Relaxed point defects in HfTi5C5 (C2/m)

Each is one defect in a periodic cell, named by the atoms that it adds and removes. Nearby atoms may have rearranged, and its site needn't be the most stable one. Unless it was free, the lattice is the bulk crystal's, which may come from another functional.

Cd in place of one Hf atom (C30CdHf5Ti30), relaxed in r2SCAN:
66
Lattice="-2.9369 6.596 -5.8984 -5.8739 0 -11.7967 -9.8128 0 -0.0032" pbc="T T T"
C -12.733 4.396 -15.663
Ti -14.703 4.4 -14.747
C -16.678 4.399 -13.82
Ti -6.955 2.191 -13.748
Ti -11.868 4.398 -13.748
C -8.759 2.192 -12.805
C -13.68 4.398 -12.816
Ti -13.721 2.189 -12.701
Ti -8.793 4.397 -12.695
Cd -15.683 0.002 -11.799
C -10.777 0.002 -11.796
Hf -10.776 2.196 -11.797
C -15.682 2.253 -11.799
Hf -15.683 4.405 -11.799
C -10.777 4.397 -11.797
Ti -12.795 0.002 -10.914
Ti -7.832 2.189 -10.893
Ti -12.76 4.397 -10.899
C -12.794 2.191 -10.789
C -7.873 4.398 -10.778
C -7.95 0.002 -10.739
Ti -9.706 0.002 -9.832
Ti -14.598 2.191 -9.847
C -9.796 2.205 -9.765
Ti -9.685 4.397 -9.845
C -4.875 4.398 -9.774
C -14.639 0.002 -9.701
Ti -6.843 0.001 -8.864
Ti -11.766 2.201 -8.848
Ti -6.85 4.4 -8.847
C -8.841 0.002 -7.917
C -13.741 2.202 -7.922
Ti -8.931 2.203 -7.85
C -8.82 4.396 -7.931
Ti -4.025 0.002 -7.829
Ti -4.018 4.409 -7.849
C -5.839 0.002 -6.906
C -10.742 2.202 -6.918
C -5.823 4.408 -6.906
Ti -10.752 0.002 -6.812
Ti -5.856 2.204 -6.796
Ti -10.784 4.411 -6.803
C -12.746 0.002 -5.9
Hf -7.84 0.002 -5.899
Hf -12.746 2.195 -5.9
C -7.84 2.203 -5.898
C -12.746 4.348 -5.9
Hf -7.839 4.405 -5.899
Ti -4.927 0.002 -4.985
Ti -9.823 2.204 -5.001
Ti -4.895 4.411 -4.994
C -9.841 0.002 -4.891
C -4.937 2.202 -4.879
C -9.857 4.409 -4.891
Ti -11.654 0.002 -3.968
C -6.839 0.002 -3.88
Ti -6.748 2.203 -3.947
C -1.938 2.202 -3.875
Ti -11.661 4.409 -3.948
Ti -8.836 0.001 -2.933
Ti -3.913 2.201 -2.949
C -10.854 0.002 -2.099
Ti -5.972 0.002 -1.966
C -5.883 2.205 -2.032
C -7.729 0.002 -1.059
Ti -2.883 0.002 -0.883

Cd in place of one Ti atom (C30CdHf6Ti29), relaxed in r2SCAN:
66
Lattice="-2.9369 6.596 -5.8984 -5.8739 0 -11.7967 -9.8128 0 -0.0032" pbc="T T T"
Ti -17.51 4.42 -15.75
C -12.71 4.408 -15.678
Ti -14.698 4.402 -14.747
Ti -6.961 2.212 -13.752
C -16.687 4.408 -13.816
Ti -11.886 4.42 -13.744
C -8.771 2.201 -12.82
C -13.692 4.391 -12.808
Ti -13.695 2.209 -12.709
Ti -8.785 4.414 -12.688
Hf -10.775 2.207 -11.81
C -5.876 2.189 -11.77
C -10.771 4.411 -11.823
Hf -5.871 4.393 -11.783
Ti -12.74 0.002 -10.906
C -7.94 0.002 -10.914
Ti -7.861 2.187 -10.904
Ti -12.764 4.391 -10.886
C -12.768 2.209 -10.788
C -7.875 4.399 -10.772
Ti -9.687 0.002 -9.869
Ti -14.573 2.181 -9.851
C -14.515 0.002 -9.826
C -9.773 2.192 -9.779
Ti -9.685 4.388 -9.841
C -4.876 4.403 -9.765
Cd -6.855 0 -8.847
Ti -11.761 2.198 -8.849
Ti -6.855 4.397 -8.847
C -9.007 0.002 -7.871
C -13.75 2.192 -7.918
C -8.834 4.403 -7.929
Ti -4.024 4.388 -7.853
Ti -4.023 0.002 -7.825
Ti -8.949 2.18 -7.846
C -10.754 2.209 -6.909
C -5.835 4.399 -6.922
Ti -10.783 0.002 -6.791
C -5.769 0.002 -6.78
Ti -5.848 2.187 -6.79
Ti -10.758 4.391 -6.811
Hf -7.847 0.002 -5.894
C -2.935 0.002 -5.881
C -7.834 2.189 -5.924
Hf -2.934 2.207 -5.884
Hf -7.839 4.393 -5.911
C -2.939 4.411 -5.871
Ti -4.913 0.002 -4.957
Ti -9.827 2.209 -4.988
Ti -4.924 4.414 -5.005
C -9.841 0.002 -4.869
C -4.938 2.201 -4.873
C -9.831 4.391 -4.889
Ti -11.647 0.002 -3.943
C -6.86 0.002 -3.871
Ti -6.748 2.212 -3.942
C -1.939 2.197 -3.867
Ti -8.824 0.002 -2.95
Ti -3.918 2.202 -2.949
C -10.789 0.002 -2.03
Ti -6.001 0.002 -1.957
C -5.897 2.197 -2.03
C -7.807 0.002 -1.031
Ti -2.923 0.002 -0.94
Hf -9.802 0.002 -0.006
C -4.9 0.002 -0.017

Cd in place of one C atom (C29CdHf6Ti30), relaxed in r2SCAN:
66
Lattice="-2.9369 6.596 -5.8984 -5.8739 0 -11.7967 -9.8128 0 -0.0032" pbc="T T T"
C -12.732 4.401 -15.68
Ti -14.726 4.418 -14.761
C -16.685 4.416 -13.827
Ti -6.957 2.197 -13.74
Ti -11.905 4.38 -13.749
C -8.778 2.199 -12.827
C -13.693 4.397 -12.82
Ti -13.705 2.198 -12.704
Ti -8.782 4.42 -12.715
C -15.673 2.191 -11.783
Hf -10.757 2.224 -11.822
C -10.781 4.4 -11.813
Hf -5.876 4.386 -11.784
Ti -12.559 0 -11.045
Ti -7.851 2.189 -10.895
Ti -12.731 4.419 -10.909
C -7.885 0 -10.776
C -12.775 2.208 -10.8
C -7.882 4.39 -10.77
Ti -9.749 0 -9.889
Ti -14.586 2.474 -9.868
Ti -9.695 4.385 -9.858
C -9.795 2.195 -9.782
C -14.658 4.448 -9.784
Cd -4.866 0 -9.633
Ti -11.789 2.178 -8.863
Ti -6.875 4.426 -8.844
Ti -7.182 0 -8.735
C -8.93 0 -7.896
C -13.748 2.18 -7.929
Ti -8.969 2.216 -7.851
C -8.841 4.386 -7.939
Ti -4.02 4.399 -7.841
Ti -3.848 0 -7.509
C -5.84 0 -6.903
C -10.756 2.199 -6.922
C -5.841 4.397 -6.929
Ti -10.774 0 -6.777
Ti -5.845 2.176 -6.817
Ti -10.768 4.398 -6.806
Hf -7.845 0 -5.879
C -7.844 2.196 -5.914
Hf -2.939 2.21 -5.886
C -12.736 4.405 -5.885
Hf -7.82 4.372 -5.924
C -2.921 0 -5.789
Ti -9.794 2.177 -5.011
Ti -4.914 4.407 -4.996
C -9.834 0 -4.886
Ti -4.943 0 -4.937
C -4.945 2.206 -4.872
C -9.838 4.388 -4.902
Ti -6.758 2.211 -3.96
Ti -11.649 4.122 -3.97
Ti -11.645 0 -3.944
C -6.854 0 -3.881
C -11.721 2.148 -3.885
Ti -8.805 0 -2.99
Ti -3.938 2.17 -2.946
C -10.807 0 -2.053
Ti -5.986 0 -2.003
C -5.904 2.21 -2.04
C -7.795 0 -1.047
Ti -2.925 0 -0.933
Hf -9.884 0 -0.183
C -4.877 0 -0.058
